Relaxed crystal structures

YNi2Sb2 (P4/nmm), relaxed in r2SCAN:
{"group": "P4/nmm", "origin": 2, "cell": {"a": 4.396, "c": 9.929}, "sites": [["Y", "2c", 0.25, 0.25, 0.2345], ["Ni", "2a", 0.75, 0.25, 0], ["Sb", "2c", 0.25, 0.25, 0.8733], ["Sb", "2b", 0.75, 0.25, 0.5], ["Ni", "2c", 0.25, 0.25, 0.6261]]}

Y3Ni2Rh2Pb13 (P4232), relaxed in r2SCAN:
{"group": "P4_232", "cell": {"a": 9.976}, "sites": [["Y", "6f", 0.25, 0.5, 0], ["Ni", "4b", 0.25, 0.25, 0.25], ["Rh", "4c", 0.75, 0.75, 0.75], ["Pb", "2a", 0, 0, 0], ["Pb", "24m", 0.0033, 0.3066, 0.1565]]}

Y3Ni4In13 (Pm-3n), relaxed in r2SCAN:
{"group": "Pm-3n", "cell": {"a": 9.499}, "sites": [["Y", "6d", 0.25, 0.5, 0], ["Ni", "8e", 0.25, 0.25, 0.25], ["In", "2a", 0, 0, 0], ["In", "24k", 0, 0.3054, 0.1577]]}

YNiPt4 (P-6m2), relaxed in r2SCAN:
{"group": "P-6m2", "cell": {"a": 5.288, "c": 4.266}, "sites": [["Y", "1a", 0, 0, 0], ["Ni", "1c", "1/3", "2/3", 0], ["Pt", "1e", "2/3", "1/3", 0], ["Pt", "3k", 0.497, 0.503, 0.5]]}

Lu4YNiCu2 (P4/mmm), relaxed in r2SCAN:
{"group": "P4/mmm", "cell": {"a": 3.35, "c": 15.453}, "sites": [["Ni", "1a", 0, 0, 0], ["Lu", "2h", 0.5, 0.5, 0.1037], ["Cu", "2g", 0, 0, 0.214], ["Lu", "2h", 0.5, 0.5, 0.3219], ["Y", "1b", 0, 0, 0.5]]}

Lu5YNiCu3 (P4mm), relaxed in r2SCAN:
{"group": "P4mm", "cell": {"a": 3.358, "c": 18.751}, "sites": [["Y", "1a", 0, 0, 0], ["Lu", "1b", 0.5, 0.5, 0.1467], ["Ni", "1a", 0, 0, 0.2291], ["Lu", "1b", 0.5, 0.5, 0.3157], ["Cu", "1a", 0, 0, 0.4072], ["Lu", "1b", 0.5, 0.5, 0.4967], ["Cu", "1a", 0, 0, 0.5862], ["Lu", "1b", 0.5, 0.5, 0.6762], ["Cu", "1a", 0, 0, 0.7662], ["Lu", "1b", 0.5, 0.5, 0.855]]}

Lu5YNiCu3 (P4mm), relaxed in PBEsol:
{"group": "P4mm", "cell": {"a": 3.324, "c": 18.44}, "sites": [["Y", "1a", 0, 0, 0], ["Lu", "1b", 0.5, 0.5, 0.1431], ["Ni", "1a", 0, 0, 0.2266], ["Lu", "1b", 0.5, 0.5, 0.3137], ["Cu", "1a", 0, 0, 0.4066], ["Lu", "1b", 0.5, 0.5, 0.4969], ["Cu", "1a", 0, 0, 0.5872], ["Lu", "1b", 0.5, 0.5, 0.6784], ["Cu", "1a", 0, 0, 0.769], ["Lu", "1b", 0.5, 0.5, 0.8594]]}

Lu5YNiCu3 (Cm), relaxed in r2SCAN:
{"group": "Cm", "cell": {"a": 13.265, "b": 3.564, "c": 9.522, "beta": 104.66}, "sites": [["Lu", "2a", 0.1322, 0, 0.9972], ["Lu", "2a", 0.8598, 0, 0.0081], ["Y", "2a", 0.4105, 0, 0.3493], ["Lu", "2a", 0.5957, 0, 0.6785], ["Lu", "2a", 0.1491, 0, 0.3868], ["Lu", "2a", 0.846, 0, 0.6411], ["Cu", "2a", 0.5373, 0, 0.149], ["Cu", "2a", 0.4606, 0, 0.8654], ["Cu", "2a", 0.74, 0, 0.2306], ["Ni", "2a", 0.2528, 0, 0.7899]]}
